Relaxed crystal structures

Tl3S2 (P21), relaxed in r2SCAN+rVV10:
{"group": "P2_1", "cell": {"a": 10.571, "b": 7.139, "c": 7.966, "beta": 107.28}, "sites": [["Tl", "2a", 0.2926, 0.25, 0.6509], ["Tl", "2a", 0.0632, 0.4639, 0.9168], ["Tl", "2a", 0.2491, 0.6745, 0.3286], ["Tl", "2a", 0.5989, 0.6304, 0.7275], ["Tl", "2a", 0.5791, 0.3416, 0.044], ["Tl", "2a", 0.9537, 0.3896, 0.4598], ["S", "2a", 0.26, 0.5956, 0.6996], ["S", "2a", 0.1766, 0.0881, 0.8516], ["S", "2a", 0.1587, 0.2711, 0.3159], ["S", "2a", 0.4866, 0.0391, 0.6492]]}

TlTeS (P21), relaxed in r2SCAN+rVV10:
{"group": "P2_1", "cell": {"a": 6.443, "b": 4.254, "c": 13.99, "beta": 97.93}, "sites": [["Tl", "2a", 0.2253, 0.23, 0.0239], ["Tl", "2a", 0.7417, 0.4663, 0.4114], ["Te", "2a", 0.9289, 0.907, 0.2111], ["Te", "2a", 0.2683, 1.2847, 0.2858], ["S", "2a", 0.6637, 0.2511, 0.121], ["S", "2a", 0.2097, 0.4509, 0.4446]]}

TlTeS (P1), relaxed in HSEsol:
{"group": "P1", "cell": {"a": 4.461, "b": 6.82, "c": 6.772, "alpha": 111.82, "beta": 95.78, "gamma": 106.75}, "sites": [["Tl", "1a", 0, 0, 0], ["Tl", "1a", 0.3939, 0.6967, 0.1969], ["Te", "1a", 0.309, 0.5944, 0.6314], ["Te", "1a", 0.5392, 0.2555, 0.6393], ["S", "1a", 0.054, 0.9496, 0.5686], ["S", "1a", 0.7099, 0.3471, 0.0152]]}
